Relaxed structures from a DFT study of these cases:
- the reaction O-H* + MoCl5 → O-MoCl4* + HCl at a full inhibitor layer of acetic acid (bound by AcOH + OH* → C2H3O2* + H2O; 3.4 per nm²), less one molecule per cell, on amorphous SiO2 with 4.1 OH per nm²
- MoCl5 adsorbed on a full inhibitor layer of acetic acid (bound by AcOH + OH* → C2H3O2* + H2O; 3.4 per nm²), less one molecule per cell, on amorphous SiO2 with 4.1 OH per nm²
- the reaction [C2H3O2]* + MoCl5 → Cl* + [C2H3O2]MoCl4 at a full inhibitor layer of acetic acid (bound by AcOH + OH* → C2H3O2* + H2O; 3.4 per nm²), less one molecule per cell, on amorphous SiO2 with 4.1 OH per nm²
- the reaction O-H* + MoCl5 → O-MoCl4* + HCl at a full inhibitor layer of acetic acid (bound by AcOH + OH* → C2H3O2* + H2O; 3.4 per nm²) on amorphous SiO2 with 4.1 OH per nm²
- the reaction [C2H3O2]* + MoCl5 → Cl* + [C2H3O2]MoCl4 at a full inhibitor layer of acetic acid (bound by AcOH + OH* → C2H3O2* + H2O; 3.4 per nm²) on amorphous SiO2 with 4.1 OH per nm²
- MoCl5 adsorbed on a full inhibitor layer of acetic acid (bound by AcOH + OH* → C2H3O2* + H2O; 3.4 per nm²) on amorphous SiO2 with 4.1 OH per nm²

They can include metastable forms and reference structures, such as a clean host or a free molecule. Learned potentials proposed many of the starting structures, and made any amorphous part.

A slab (C10Cl5H22MoO65Si29, net moment 1 μB), relaxed in r2SCAN+rVV10 with the first 34 atoms held:
132
Lattice="12.0481 0 0 -0.1842 12.0409 0 0 0 30" pbc="T T F"
H 6.495 8.504 6
H 1.397 2.37 6.221
H 5.891 4.253 6.189
H 11.44 11.547 6.235
O 0.269 11.591 6.618
O 0.771 2.226 6.933
O 8.161 3.645 7.092
H 10.633 4.226 7.212
Si 6.606 3.958 7.436
Si 6.571 8.685 7.449
Si 0.771 0.764 7.654
O 7.192 10.182 7.744
H 2.94 4.14 7.884
Si 9.444 3.98 8.027
O 5.941 2.668 8.148
O 7.549 7.546 8.092
O 5.076 8.57 8.086
O 2.237 0.405 8.21
O 6.488 5.182 8.481
O 9.145 0.083 8.704
O 11.695 0.874 8.784
O 9.067 5.368 8.81
O 3.884 10.753 8.875
O 9.703 2.679 8.951
Si 7.654 6.183 8.968
Si 7.948 10.878 9.001
Si 3.326 0.06 9.346
Si 10.2 1.178 9.301
Si 4.285 9.267 9.312
O 8.806 9.659 9.647
O 2.968 8.441 9.835
O 6.863 11.426 10.101
O 5.329 9.28 10.562
O 2.308 11.819 10.685
Si 3.001 4.294 9.33
O 2.986 5.889 9.47
O 4.473 1.164 9.659
Si 5.355 2.52 9.661
O 4.376 3.751 9.986
O 1.796 3.57 10.139
O 7.32 6.448 10.522
Si 2.837 7.023 10.582
O 6.532 2.632 10.787
O 10.339 1.105 10.908
Si 9.193 9.473 11.217
O 1.405 6.785 11.311
O 10.677 9.998 11.49
O 11.742 3.278 11.579
O 4.129 7.029 11.577
Si 1.316 3.307 11.668
O 9.011 7.963 11.741
Si 7.112 11.494 11.704
O 9.044 3.177 11.768
Si 10.46 2.37 11.928
Si 4.971 8.39 11.916
Si 7.603 2.458 11.986
Si 7.671 7.077 11.962
Si 1.999 0.285 12.135
O 7.929 0.878 12.08
O 8.174 10.366 12.092
O 1.968 1.916 12.216
O 0.309 11.806 12.298
O 6.41 7.951 12.501
O 1.751 4.568 12.616
O 5.858 11.317 12.722
Si 1.219 6.1 12.785
Si 11.424 10.606 12.784
O 4.005 9.238 12.891
O 7.988 5.929 13.042
O 2.762 11.587 13.218
O 10.732 1.82 13.422
O 11.755 6.067 13.408
O 0.231 9.363 13.358
O 7.076 2.833 13.484
O 1.957 7.222 13.715
O 10.355 11.243 13.855
Si 3.348 10.271 13.955
Si 5.866 11.396 14.35
Si 1.149 8.483 14.362
Si 10.258 0.689 14.454
O 9.275 4.211 14.54
Si 8.585 5.665 14.511
O 8.729 1.046 14.843
Si 7.371 1.929 14.805
O 7.224 10.53 14.82
O 6.17 0.853 14.885
Si 11.3 6.5 14.917
O 9.71 6.781 14.915
O 2.275 9.501 14.902
O 4.534 10.749 14.935
O 1.028 0.355 15.18
H 9.518 3.86 15.425
O 0.086 7.816 15.406
O 6.75 7.793 15.39
O 1.63 4.956 15.532
H 9.226 9.24 15.522
O 7.352 5.652 15.62
C 6.494 6.689 15.803
O 11.004 0.748 15.935
H 4.719 5.536 15.934
O 11.523 5.3 16.038
C 0.259 0.405 16.106
C 7.459 10.259 16.08
O 7.194 2.79 16.192
C 0.672 4.685 16.213
C 8.79 9.708 16.398
C 5.252 6.289 16.521
H 4.62 7.158 16.679
H 9.414 10.551 16.717
O 6.587 10.552 16.91
O 9.247 3.225 16.991
C 8.049 3.136 17.168
H 11.775 3.087 17.248
H 8.718 9.016 17.234
H 1.531 3.069 17.287
C 0.636 3.684 17.317
C 0.589 0.074 17.524
H 5.51 5.837 17.479
H 1.666 0.082 17.67
H 0.031 11.108 17.731
H 0.085 0.751 18.212
Cl 4.1 9.55 18.15
H 6.369 3.755 18.331
H 0.591 4.218 18.27
Cl 5.208 0.557 18.471
C 7.38 3.384 18.474
H 7.303 2.424 18.992
Mo 6.004 10.547 18.956
H 7.98 4.063 19.074
Cl 6.95 8.413 19.105
Cl 8.084 11.549 19.231
Cl 5.509 10.633 21.138

A slab (C10Cl5H22MoO65Si29, net moment 1 μB), relaxed in r2SCAN+rVV10 with the first 34 atoms held:
132
Lattice="12.0481 0 0 -0.1842 12.0409 0 0 0 30" pbc="T T F"
H 6.495 8.504 6
H 1.397 2.37 6.221
H 5.891 4.253 6.189
H 11.44 11.547 6.235
O 0.269 11.591 6.618
O 0.771 2.226 6.933
O 8.161 3.645 7.092
H 10.633 4.226 7.212
Si 6.606 3.958 7.436
Si 6.571 8.685 7.449
Si 0.771 0.764 7.654
O 7.192 10.182 7.744
H 2.94 4.14 7.884
Si 9.444 3.98 8.027
O 5.941 2.668 8.148
O 7.549 7.546 8.092
O 5.076 8.57 8.086
O 2.237 0.405 8.21
O 6.488 5.182 8.481
O 9.145 0.083 8.704
O 11.695 0.874 8.784
O 9.067 5.368 8.81
O 3.884 10.753 8.875
O 9.703 2.679 8.951
Si 7.654 6.183 8.968
Si 7.948 10.878 9.001
Si 3.326 0.06 9.346
Si 10.2 1.178 9.301
Si 4.285 9.267 9.312
O 8.806 9.659 9.647
O 2.968 8.441 9.835
O 6.863 11.426 10.101
O 5.329 9.28 10.562
O 2.308 11.819 10.685
Si 3.005 4.298 9.329
O 3.001 5.89 9.492
O 4.473 1.162 9.661
Si 5.355 2.518 9.66
O 4.375 3.747 9.989
O 1.791 3.567 10.116
O 7.309 6.446 10.519
Si 2.84 7.031 10.595
O 6.532 2.633 10.785
O 10.341 1.103 10.903
Si 9.195 9.468 11.216
O 1.408 6.806 11.32
O 10.679 10.001 11.479
Si 1.308 3.321 11.647
O 11.735 3.298 11.552
O 4.124 7.053 11.605
O 9.007 7.954 11.738
Si 7.11 11.483 11.715
O 9.044 3.176 11.757
Si 10.465 2.375 11.913
Si 4.967 8.418 11.93
Si 7.607 2.451 11.978
Si 7.658 7.081 11.953
Si 1.993 0.299 12.125
O 7.928 0.873 12.072
O 8.18 10.357 12.098
O 1.954 1.928 12.199
O 0.308 11.82 12.33
O 6.41 7.966 12.495
O 1.764 4.58 12.583
Si 1.229 6.106 12.789
Si 11.426 10.596 12.779
O 5.89 11.289 12.768
O 4.003 9.287 12.891
O 7.931 5.923 13.043
O 0.262 9.355 13.309
O 2.733 11.636 13.253
O 10.759 1.81 13.387
O 11.76 6.083 13.387
O 7.085 2.832 13.476
O 1.973 7.218 13.731
O 10.374 11.229 13.864
Si 3.352 10.313 13.965
H 5.649 4.89 14.199
Si 1.162 8.495 14.35
Si 10.305 0.692 14.446
Si 5.904 11.361 14.411
O 9.295 4.223 14.515
Si 8.609 5.672 14.475
H 4.902 6.464 14.548
O 8.785 1.077 14.829
Si 7.41 1.92 14.792
O 9.705 6.821 14.82
O 6.22 0.845 14.891
Si 11.294 6.538 14.887
O 2.259 9.545 14.889
C 5.231 5.516 14.984
O 4.502 10.823 14.962
O 7.146 10.534 15.088
O 6.267 8.475 15.26
H 9.535 3.865 15.401
O 1.506 4.793 15.402
H 4.361 5.049 15.444
O 0.074 7.851 15.375
C 7.107 9.269 15.601
O 11.343 0.896 15.724
O 7.524 5.804 15.712
O 11.487 5.374 16.042
C 6.247 5.838 16.013
H 9.16 9.222 16.118
O 7.277 2.823 16.161
C 0.607 4.696 16.201
C 8.193 9.039 16.59
C 11.177 0.137 16.839
O 9.348 3.157 16.956
Cl 3.074 7.111 17.031
H 8.136 8.03 16.985
O 9.988 11.534 17.011
H 1.226 0.066 17.217
C 8.172 2.951 17.171
O 5.991 6.123 17.185
H 1.429 3.164 17.406
C 0.614 3.88 17.443
H 8.108 9.773 17.391
H 11.694 3.401 17.58
C 0.294 0.199 17.768
H 0.332 1.186 18.232
Cl 4.016 4.178 18.187
H 0.777 4.555 18.289
C 7.555 2.828 18.513
H 0.007 11.482 18.538
H 7.182 1.807 18.633
H 6.689 3.487 18.586
Mo 4.523 6.399 18.686
Cl 5.341 8.537 18.883
H 8.279 3.059 19.288
Cl 6.105 5.705 20.221
Cl 2.894 6.563 20.251

A slab (C10Cl5H22MoO65Si29, net moment 1 μB), relaxed in r2SCAN+rVV10 with the first 34 atoms held:
132
Lattice="12.0481 0 0 -0.1842 12.0409 0 0 0 30" pbc="T T F"
H 6.495 8.504 6
H 1.397 2.37 6.221
H 5.891 4.253 6.189
H 11.44 11.547 6.235
O 0.269 11.591 6.618
O 0.771 2.226 6.933
O 8.161 3.645 7.092
H 10.633 4.226 7.212
Si 6.606 3.958 7.436
Si 6.571 8.685 7.449
Si 0.771 0.764 7.654
O 7.192 10.182 7.744
H 2.94 4.14 7.884
Si 9.444 3.98 8.027
O 5.941 2.668 8.148
O 7.549 7.546 8.092
O 5.076 8.57 8.086
O 2.237 0.405 8.21
O 6.488 5.182 8.481
O 9.145 0.083 8.704
O 11.695 0.874 8.784
O 9.067 5.368 8.81
O 3.884 10.753 8.875
O 9.703 2.679 8.951
Si 7.654 6.183 8.968
Si 7.948 10.878 9.001
Si 3.326 0.06 9.346
Si 10.2 1.178 9.301
Si 4.285 9.267 9.312
O 8.806 9.659 9.647
O 2.968 8.441 9.835
O 6.863 11.426 10.101
O 5.329 9.28 10.562
O 2.308 11.819 10.685
Si 3.001 4.294 9.33
O 2.985 5.889 9.472
O 4.472 1.165 9.659
Si 5.355 2.52 9.661
O 4.376 3.751 9.986
O 1.797 3.569 10.139
O 7.32 6.448 10.522
Si 2.836 7.023 10.582
O 6.532 2.632 10.787
O 10.34 1.106 10.908
Si 9.192 9.473 11.217
O 1.405 6.786 11.312
O 10.677 9.997 11.49
O 11.742 3.279 11.578
O 4.129 7.03 11.578
Si 1.316 3.307 11.669
O 9.011 7.963 11.741
Si 7.111 11.494 11.704
O 9.044 3.177 11.768
Si 10.461 2.371 11.927
Si 4.971 8.391 11.917
Si 7.603 2.458 11.986
Si 7.67 7.078 11.962
Si 1.999 0.285 12.135
O 7.931 0.878 12.079
O 8.173 10.366 12.091
O 1.967 1.915 12.217
O 0.309 11.806 12.298
O 6.41 7.952 12.5
O 1.751 4.568 12.617
O 5.857 11.319 12.721
Si 1.219 6.1 12.786
Si 11.424 10.607 12.784
O 4.005 9.24 12.891
O 7.987 5.93 13.044
O 2.762 11.587 13.22
O 10.733 1.822 13.422
O 11.756 6.068 13.41
O 0.232 9.364 13.359
O 7.075 2.832 13.483
O 1.957 7.221 13.717
O 10.354 11.244 13.854
Si 3.348 10.272 13.956
Si 5.866 11.396 14.35
Si 1.15 8.484 14.362
Si 10.258 0.691 14.452
O 9.276 4.213 14.54
Si 8.587 5.668 14.511
O 8.729 1.048 14.842
Si 7.37 1.93 14.806
O 7.225 10.529 14.814
O 6.172 0.852 14.887
Si 11.3 6.503 14.918
O 9.71 6.786 14.912
O 2.278 9.499 14.903
O 4.535 10.748 14.936
O 1.025 0.329 15.189
H 9.519 3.863 15.424
O 0.088 7.817 15.408
O 6.738 7.789 15.39
O 1.622 4.95 15.541
H 9.226 9.224 15.507
O 7.357 5.654 15.625
C 6.494 6.684 15.808
O 11.002 0.749 15.934
O 11.515 5.303 16.041
C 0.253 0.391 16.111
C 7.467 10.252 16.071
O 7.192 2.796 16.188
C 0.66 4.681 16.216
H 4.976 5.271 16.344
H 4.465 6.99 16.338
C 8.803 9.709 16.381
C 5.27 6.295 16.566
H 9.43 10.56 16.67
O 6.596 10.531 16.906
O 9.244 3.223 16.995
C 8.046 3.142 17.169
H 11.758 3.068 17.221
H 8.746 9.036 17.232
H 1.512 3.067 17.301
C 0.611 3.674 17.315
C 0.571 0.063 17.532
H 5.489 6.377 17.635
H 1.648 0.048 17.68
H -0.011 11.107 17.747
H 0.08 0.755 18.214
Cl 4.203 9.446 18.211
H 6.486 4.038 18.292
H 0.535 4.199 18.27
Cl 5.128 0.52 18.413
C 7.359 3.408 18.46
H 6.993 2.458 18.857
Mo 6.046 10.588 18.959
Cl 8.078 11.703 19.133
H 8.047 3.867 19.162
Cl 7.107 8.516 19.214
Cl 5.585 10.76 21.142

A slab (C10H22O65Si29), relaxed in r2SCAN+rVV10 with the first 34 atoms held:
126
Lattice="12.0481 0 0 -0.1842 12.0409 0 0 0 27.5" pbc="T T F"
H 6.495 8.504 6
H 1.397 2.37 6.221
H 5.891 4.253 6.189
H 11.44 11.547 6.235
O 0.269 11.591 6.618
O 0.771 2.226 6.933
O 8.161 3.645 7.092
H 10.633 4.226 7.212
Si 6.606 3.958 7.436
Si 6.571 8.685 7.449
Si 0.771 0.764 7.654
O 7.192 10.182 7.743
H 2.94 4.14 7.884
Si 9.444 3.98 8.027
O 5.941 2.668 8.148
O 7.549 7.546 8.092
O 5.076 8.57 8.086
O 2.237 0.405 8.21
O 6.488 5.182 8.481
O 9.145 0.083 8.704
O 11.695 0.874 8.784
O 9.067 5.368 8.81
O 3.884 10.753 8.875
O 9.703 2.679 8.951
Si 7.654 6.183 8.968
Si 7.948 10.878 9
Si 3.326 0.06 9.347
Si 10.2 1.178 9.301
Si 4.285 9.267 9.312
O 8.806 9.659 9.647
O 2.968 8.441 9.835
O 6.863 11.426 10.101
O 5.329 9.28 10.562
O 2.308 11.819 10.685
Si 3.002 4.296 9.33
O 2.994 5.89 9.476
O 4.472 1.165 9.659
Si 5.353 2.521 9.656
O 4.375 3.751 9.988
O 1.796 3.568 10.133
O 7.308 6.459 10.516
Si 2.841 7.026 10.585
O 6.543 2.649 10.762
O 10.334 1.104 10.908
Si 9.202 9.481 11.214
O 1.405 6.789 11.305
O 10.689 9.999 11.485
O 11.746 3.277 11.571
O 4.133 7.038 11.585
Si 1.319 3.306 11.664
O 9.012 7.969 11.732
Si 7.104 11.487 11.712
O 9.049 3.179 11.766
Si 10.463 2.371 11.924
Si 4.974 8.403 11.927
Si 7.599 2.47 11.968
Si 7.675 7.081 11.951
Si 1.999 0.284 12.137
O 7.898 0.887 12.078
O 8.194 10.38 12.09
O 1.973 1.917 12.214
O 0.305 11.819 12.3
O 6.413 7.947 12.52
O 1.754 4.572 12.606
O 5.873 11.261 12.741
Si 1.211 6.102 12.776
Si 11.42 10.617 12.785
O 4.006 9.243 12.905
O 7.997 5.918 13.013
O 2.752 11.584 13.225
O 10.735 1.833 13.422
O 7.053 2.881 13.446
O 11.745 6.066 13.388
O 0.228 9.377 13.363
O 1.948 7.221 13.709
H 5.444 5.32 13.754
O 10.337 11.257 13.843
Si 3.353 10.278 13.974
Si 10.223 0.702 14.438
Si 1.146 8.488 14.36
Si 5.882 11.381 14.38
Si 8.525 5.721 14.526
O 9.162 4.25 14.667
C 5.073 5.602 14.742
H 4.093 6.065 14.66
O 6.118 0.888 14.787
O 8.695 1.086 14.794
Si 7.324 1.948 14.753
Si 11.277 6.513 14.89
O 9.697 6.814 14.867
O 2.273 9.498 14.907
O 7.163 10.5 14.924
O 4.521 10.773 14.959
O 0.969 0.287 15.235
H 5.004 4.68 15.323
C 6.037 6.531 15.401
O 0.079 7.813 15.394
O 1.575 4.916 15.493
H 9.362 3.926 15.573
O 7.3 5.991 15.567
H 9.376 9.494 15.705
O 5.796 7.624 15.823
O 10.94 0.758 15.932
O 11.48 5.31 16.015
C 0.175 0.371 16.137
O 7.157 2.807 16.141
C 0.61 4.661 16.171
C 7.586 10.533 16.218
H 8.12 8.517 16.444
C 8.615 9.491 16.487
O 7.151 11.327 17.015
H 11.694 3.036 17.139
O 9.139 3.181 17.118
C 7.973 2.866 17.214
H 1.446 3.025 17.232
C 0.548 3.637 17.253
H 9.054 9.643 17.469
C 0.45 0.045 17.568
H 1.336 11.996 17.73
H 11.834 11.13 17.793
H 0.007 0.79 18.228
H 0.467 4.146 18.216
H 7.024 1.449 18.43
C 7.284 2.511 18.482
H 6.35 3.069 18.562
H 7.929 2.703 19.334

A slab (C10Cl5H22MoO65Si29, net moment 1 μB), relaxed in r2SCAN+rVV10 with the first 34 atoms held:
132
Lattice="12.0481 0 0 -0.1842 12.0409 0 0 0 30" pbc="T T F"
H 6.495 8.504 6
H 1.397 2.37 6.221
H 5.891 4.253 6.189
H 11.44 11.547 6.235
O 0.269 11.591 6.618
O 0.771 2.226 6.933
O 8.161 3.645 7.092
H 10.633 4.226 7.212
Si 6.606 3.958 7.436
Si 6.571 8.685 7.449
Si 0.771 0.764 7.654
O 7.192 10.182 7.744
H 2.94 4.14 7.884
Si 9.444 3.98 8.027
O 5.941 2.668 8.148
O 7.549 7.546 8.092
O 5.076 8.57 8.086
O 2.237 0.405 8.21
O 6.488 5.182 8.481
O 9.145 0.083 8.704
O 11.695 0.874 8.784
O 9.067 5.368 8.81
O 3.884 10.753 8.875
O 9.703 2.679 8.951
Si 7.654 6.183 8.968
Si 7.948 10.878 9.001
Si 3.326 0.06 9.346
Si 10.2 1.178 9.301
Si 4.285 9.267 9.312
O 8.806 9.659 9.647
O 2.968 8.441 9.835
O 6.863 11.426 10.101
O 5.329 9.28 10.562
O 2.308 11.819 10.685
Si 2.995 4.296 9.328
O 2.981 5.89 9.482
O 4.476 1.164 9.659
Si 5.354 2.523 9.666
O 4.37 3.752 9.984
O 1.784 3.565 10.118
O 7.33 6.426 10.535
Si 2.826 7.028 10.589
O 6.519 2.654 10.813
O 10.312 1.087 10.911
Si 9.215 9.475 11.208
O 1.394 6.807 11.312
O 10.708 9.986 11.45
O 11.739 3.25 11.569
O 4.13 7.039 11.579
Si 1.313 3.312 11.654
O 9.005 7.967 11.744
Si 7.109 11.47 11.708
O 9.044 3.174 11.753
Si 10.453 2.356 11.922
Si 4.957 8.414 11.918
Si 7.599 2.472 12.007
Si 7.664 7.083 11.963
Si 1.998 0.301 12.131
O 7.854 0.879 12.125
O 8.228 10.394 12.081
O 1.986 1.932 12.201
O 0.295 11.851 12.279
O 6.403 7.968 12.5
O 1.725 4.591 12.577
Si 11.421 10.633 12.749
O 5.875 11.156 12.706
Si 1.189 6.118 12.789
O 3.979 9.23 12.904
O 7.956 5.977 13.123
O 2.756 11.595 13.209
O 0.24 9.413 13.338
O 10.67 1.854 13.441
O 11.707 6.104 13.376
O 7.189 2.902 13.534
O 1.926 7.255 13.705
H 4.779 6.344 13.789
O 10.315 11.264 13.785
Si 3.335 10.286 13.962
Si 5.898 11.287 14.34
Si 1.13 8.52 14.358
Si 10.231 0.683 14.453
O 6.149 0.81 14.671
H 5.683 5.172 14.749
Si 8.23 6.198 14.702
Si 7.327 1.884 14.8
C 5.08 6.077 14.805
O 8.72 1.071 14.906
Si 11.279 6.534 14.896
O 9.695 6.815 14.934
O 2.248 9.54 14.904
O 7.2 10.435 14.887
O 4.518 10.758 14.941
O 1.084 0.547 15.116
O 1.642 5.013 15.29
O 7.154 7.276 15.306
H 4.169 5.871 15.366
C 5.803 7.231 15.415
O 0.032 7.87 15.367
O 8.114 4.845 15.601
H 9.376 9.529 15.703
O 4.695 3.1 15.812
O 11.033 0.645 15.893
C 0.32 0.489 16.046
O 11.601 5.368 16.015
O 5.262 8.156 15.979
O 6.904 2.626 16.241
C 0.829 4.914 16.175
C 7.548 10.541 16.204
C 5.431 2.495 16.504
C 8.752 9.742 16.567
H 3.817 7.839 16.79
H 8.408 8.792 16.983
O 6.917 11.235 16.96
H 4.422 0.832 17.222
Cl 9.922 2.988 17.198
H 9.306 10.27 17.34
Mo 8.014 4.263 17.386
C 0.694 0.229 17.467
C 1.084 4.311 17.51
Cl 2.777 7.493 17.533
H 1.753 0.424 17.614
C 5.125 1.568 17.617
H 0.508 3.39 17.606
H 2.147 4.114 17.615
H 0.317 11.215 17.683
Cl 5.987 5.325 17.799
H 6.001 1.064 18.003
H 0.08 0.818 18.146
H 0.734 4.985 18.293
Cl 9.14 6.004 18.273
H 4.625 2.137 18.404
Cl 7.576 3.024 19.27

A slab (C10Cl4H21MoO65Si29, net moment 1 μB), relaxed in r2SCAN+rVV10 with the first 34 atoms held:
130
Lattice="12.0481 0 0 -0.1842 12.0409 0 0 0 30" pbc="T T F"
H 6.495 8.504 6
H 1.397 2.37 6.221
H 5.891 4.253 6.189
H 11.44 11.547 6.235
O 0.269 11.591 6.618
O 0.771 2.226 6.933
O 8.161 3.645 7.092
H 10.633 4.226 7.212
Si 6.606 3.958 7.436
Si 6.571 8.685 7.449
Si 0.771 0.764 7.654
O 7.192 10.182 7.744
H 2.94 4.14 7.884
Si 9.444 3.98 8.027
O 5.941 2.668 8.148
O 7.549 7.546 8.092
O 5.076 8.57 8.086
O 2.237 0.405 8.21
O 6.488 5.182 8.481
O 9.145 0.083 8.704
O 11.695 0.874 8.784
O 9.067 5.368 8.81
O 3.884 10.753 8.875
O 9.703 2.679 8.951
Si 7.654 6.183 8.968
Si 7.948 10.878 9.001
Si 3.326 0.06 9.346
Si 10.2 1.178 9.301
Si 4.285 9.267 9.312
O 8.806 9.659 9.647
O 2.968 8.441 9.835
O 6.863 11.426 10.101
O 5.329 9.28 10.562
O 2.308 11.819 10.685
Si 3.007 4.297 9.326
O 3.021 5.893 9.456
O 4.477 1.162 9.659
Si 5.357 2.518 9.666
O 4.375 3.746 9.989
O 1.792 3.584 10.128
O 7.333 6.421 10.535
Si 2.838 7.019 10.57
O 6.522 2.645 10.811
O 10.314 1.094 10.912
Si 9.205 9.475 11.211
O 1.392 6.763 11.258
O 10.693 9.998 11.467
O 11.741 3.256 11.563
O 4.127 7.038 11.577
Si 1.316 3.312 11.658
O 9.01 7.964 11.74
Si 7.103 11.476 11.709
O 9.04 3.18 11.755
Si 10.452 2.367 11.919
Si 4.96 8.409 11.919
Si 7.597 2.472 12.009
Si 7.674 7.073 11.963
Si 1.992 0.291 12.133
O 7.863 0.881 12.131
O 8.208 10.385 12.082
O 1.977 1.925 12.203
O 0.288 11.842 12.289
O 6.409 7.957 12.492
O 1.725 4.583 12.598
Si 1.189 6.12 12.75
O 5.859 11.188 12.701
Si 11.391 10.648 12.771
O 3.989 9.236 12.902
O 7.986 5.96 13.11
O 2.738 11.575 13.21
O 11.711 6.094 13.346
O 10.669 1.88 13.445
O 0.166 9.419 13.405
O 7.169 2.911 13.53
H 5.03 6.102 13.604
O 1.913 7.288 13.63
O 10.285 11.302 13.793
Si 3.333 10.272 13.969
Si 5.883 11.304 14.336
Si 1.117 8.51 14.35
Si 10.213 0.721 14.462
O 6.14 0.824 14.69
C 5.146 5.989 14.684
Si 8.246 6.187 14.694
Si 7.304 1.912 14.811
O 8.71 1.124 14.927
H 5.737 5.092 14.857
Si 11.295 6.487 14.877
O 9.719 6.795 14.93
O 2.239 9.521 14.904
O 7.198 10.454 14.853
O 4.501 10.79 14.942
O 1.069 0.47 15.137
H 4.158 5.859 15.119
O 1.683 5.145 15.337
C 5.782 7.22 15.251
O 7.166 7.252 15.274
O 0.083 7.79 15.389
O 8.159 4.827 15.603
H 9.358 9.49 15.624
O 5.194 8.176 15.664
O 11.02 0.678 15.902
O 11.579 5.244 15.936
O 4.636 3.133 15.993
C 0.289 0.405 16.053
C 0.81 4.813 16.101
O 6.867 2.659 16.244
C 7.537 10.493 16.173
C 8.756 9.702 16.504
C 5.42 2.47 16.571
H 8.43 8.755 16.938
O 6.891 11.133 16.963
H 4.586 0.649 17.111
H 0.508 2.972 17.075
C 1.006 3.922 17.275
H 9.327 10.241 17.259
Cl 9.832 2.92 17.382
H 2.07 3.76 17.423
Mo 7.999 4.31 17.397
C 0.623 0.015 17.455
H 1.698 0.051 17.607
C 5.179 1.429 17.596
H 0.092 11.032 17.617
Cl 6.046 5.52 17.747
H 6.088 0.988 17.982
H 0.096 0.649 18.169
H 0.531 4.343 18.161
Cl 9.208 6.001 18.276
H 4.585 1.871 18.396
Cl 7.36 3.135 19.279

A slab (C10Cl5H22MoO65Si29, net moment 1 μB), relaxed in r2SCAN+rVV10 with the first 34 atoms held:
132
Lattice="12.0481 0 0 -0.1842 12.0409 0 0 0 30" pbc="T T F"
H 6.495 8.504 6
H 1.397 2.37 6.221
H 5.891 4.253 6.189
H 11.44 11.547 6.235
O 0.269 11.591 6.618
O 0.771 2.226 6.933
O 8.161 3.645 7.092
H 10.633 4.226 7.212
Si 6.606 3.958 7.436
Si 6.571 8.685 7.449
Si 0.771 0.764 7.654
O 7.192 10.182 7.744
H 2.94 4.14 7.884
Si 9.444 3.98 8.027
O 5.941 2.668 8.148
O 7.549 7.546 8.092
O 5.076 8.57 8.086
O 2.237 0.405 8.21
O 6.488 5.182 8.481
O 9.145 0.083 8.704
O 11.695 0.874 8.784
O 9.067 5.368 8.81
O 3.884 10.753 8.875
O 9.703 2.679 8.951
Si 7.654 6.183 8.968
Si 7.948 10.878 9.001
Si 3.326 0.06 9.346
Si 10.2 1.178 9.301
Si 4.285 9.267 9.312
O 8.806 9.659 9.647
O 2.968 8.441 9.835
O 6.863 11.426 10.101
O 5.329 9.28 10.562
O 2.308 11.819 10.685
Si 2.989 4.287 9.333
O 2.961 5.881 9.488
O 4.472 1.165 9.66
Si 5.35 2.523 9.656
O 4.367 3.75 9.987
O 1.789 3.551 10.138
O 7.307 6.459 10.516
Si 2.838 7.029 10.587
O 6.535 2.651 10.767
O 10.331 1.101 10.907
Si 9.209 9.478 11.212
O 1.401 6.83 11.32
O 10.698 9.994 11.48
O 11.742 3.273 11.588
O 4.135 7.029 11.577
Si 1.313 3.303 11.675
O 9.011 7.968 11.731
Si 7.108 11.477 11.71
O 9.044 3.174 11.769
Si 10.458 2.363 11.93
Si 4.975 8.394 11.923
Si 7.594 2.467 11.972
Si 7.674 7.08 11.953
Si 2.005 0.284 12.139
O 7.883 0.881 12.086
O 8.21 10.384 12.09
O 1.978 1.919 12.23
O 0.317 11.806 12.312
O 6.413 7.947 12.521
O 1.773 4.588 12.588
O 5.882 11.217 12.739
Si 1.207 6.107 12.767
Si 11.431 10.599 12.787
O 3.991 9.23 12.892
O 8.017 5.912 13.008
O 2.776 11.598 13.225
O 0.242 9.345 13.339
O 10.71 1.8 13.413
O 11.753 6.064 13.398
O 7.055 2.867 13.456
O 1.951 7.17 13.762
O 10.348 11.231 13.851
Si 3.35 10.273 13.96
Si 10.229 0.68 14.446
H 4.371 3.971 14.378
Si 1.148 8.474 14.363
Si 5.891 11.342 14.375
Si 8.555 5.736 14.515
O 9.163 4.257 14.69
O 6.117 0.854 14.764
O 8.697 1.063 14.817
Si 7.323 1.918 14.753
H 2.769 3.295 14.776
Si 11.294 6.504 14.906
O 9.716 6.832 14.851
O 2.265 9.503 14.891
O 7.172 10.472 14.942
O 0.422 3.611 15.037
O 4.53 10.729 14.954
O 0.966 0.207 15.239
C 3.76 3.517 15.166
O 0.075 7.823 15.401
H 4.271 2.61 15.492
H 9.265 3.925 15.615
Cl 7.031 6.124 15.804
H 9.481 9.708 15.771
O 10.949 0.734 15.937
C 0.175 0.32 16.141
O 7.081 2.765 16.135
C 0.07 4.147 16.055
O 11.55 5.382 16.077
C 7.587 10.563 16.239
C 3.673 4.467 16.286
H 8.327 8.597 16.47
C 8.704 9.621 16.531
O 2.629 5.15 16.557
Cl 4.225 7.757 16.78
O 7.08 11.329 17.02
O 9.002 3.289 17.149
O 4.644 4.691 17.086
C 7.837 2.95 17.228
H 0.953 2.819 17.449
C 0.157 3.559 17.422
H 9.098 9.811 17.525
H 11.25 3.078 17.644
C 0.262 12.017 17.57
H -0.123 11.009 17.745
H 1.332 12.013 17.755
H 11.973 0.648 18.248
H 0.329 4.328 18.17
Mo 3.557 6.081 18.206
H 6.858 1.644 18.541
C 7.099 2.709 18.493
H 6.154 3.253 18.47
Cl 1.62 7.114 18.651
H 7.699 3.001 19.349
Cl 2.955 4.261 19.534
Cl 5.346 6.45 19.516
